Relaxed crystal structures

InHfN2 (R-3m), relaxed in r2SCAN:
{"group": "R-3m", "cell": {"a": 3.252, "c": 17.489}, "sites": [["In", "3a", 0, 0, 0], ["Hf", "3b", 0, 0, 0.5], ["N", "6c", 0, 0, 0.2338]]}

InHfN2 (R-3m), relaxed in r2SCAN:
{"group": "R-3m", "cell": {"a": 3.312, "c": 19.053}, "sites": [["In", "3a", 0, 0, 0], ["Hf", "3b", 0, 0, 0.5], ["N", "6c", 0, 0, 0.1099]]}

LuHfN2 (I41/amd), relaxed in r2SCAN:
{"group": "I4_1/amd", "origin": 1, "cell": {"a": 4.611, "c": 9.224}, "sites": [["Hf", "4a", 0, 0, 0], ["Lu", "4b", 0, 0, 0.5], ["N", "8e", 0, 0, 0.245]]}

ScHfN2 (P4/mmm), no spin, relaxed in r2SCAN:
{"group": "P4/mmm", "cell": {"a": 3.188, "c": 13.528}, "sites": [["Hf", "1a", 0, 0, 0], ["N", "1c", 0.5, 0.5, 0], ["Hf", "2h", 0.5, 0.5, 0.1703], ["N", "2g", 0, 0, 0.1687], ["Sc", "2g", 0, 0, 0.3375], ["N", "2h", 0.5, 0.5, 0.332], ["Sc", "1d", 0.5, 0.5, 0.5], ["N", "1b", 0, 0, 0.5]]}

LuHfN2 (P4/nmm), no spin, relaxed in r2SCAN:
{"group": "P4/nmm", "origin": 2, "cell": {"a": 3.266, "c": 9.227}, "sites": [["Hf", "2c", 0.25, 0.25, 0.1241], ["N", "2c", 0.25, 0.25, 0.3676], ["Lu", "2c", 0.25, 0.25, 0.6268], ["N", "2c", 0.25, 0.25, 0.8794]]}

YHfN2 (Pmmn), relaxed in r2SCAN:
{"group": "Pmmn", "origin": 2, "cell": {"a": 3.288, "b": 4.703, "c": 6.676}, "sites": [["Hf", "2a", 0.25, 0.25, 0.1229], ["Y", "2a", 0.25, 0.25, 0.6262], ["N", "2b", 0.25, 0.75, 0.1094], ["N", "2b", 0.25, 0.75, 0.6469]]}

ThHfN2 (R-3m), relaxed in PBEsol:
{"group": "R-3m", "cell": {"a": 3.303, "c": 17.43}, "sites": [["Th", "3a", 0, 0, 0], ["Hf", "3b", 0, 0, 0.5], ["N", "6c", 0, 0, 0.2355]]}

ScHfN2 (P-3m1), no spin, relaxed in r2SCAN:
{"group": "P-3m1", "cell": {"a": 3.189, "c": 15.636}, "sites": [["Hf", "1a", 0, 0, 0], ["Hf", "2d", "1/3", "2/3", 0.1678], ["Sc", "2d", "1/3", "2/3", 0.6634], ["Sc", "1b", 0, 0, 0.5], ["N", "2d", "1/3", "2/3", 0.9155], ["N", "2c", 0, 0, 0.2485], ["N", "2d", "1/3", "2/3", 0.4163]]}

LuHfN2 (P4/mmm), no spin, relaxed in r2SCAN:
{"group": "P4/mmm", "cell": {"a": 3.263, "c": 4.604}, "sites": [["Hf", "1a", 0, 0, 0], ["Lu", "1d", 0.5, 0.5, 0.5], ["N", "1c", 0.5, 0.5, 0], ["N", "1b", 0, 0, 0.5]]}

LuHfN2 (I41/amd), relaxed in PBEsol:
{"group": "I4_1/amd", "origin": 1, "cell": {"a": 4.582, "c": 9.168}, "sites": [["Hf", "4a", 0, 0, 0], ["Lu", "4b", 0, 0, 0.5], ["N", "8e", 0, 0, 0.2452]]}
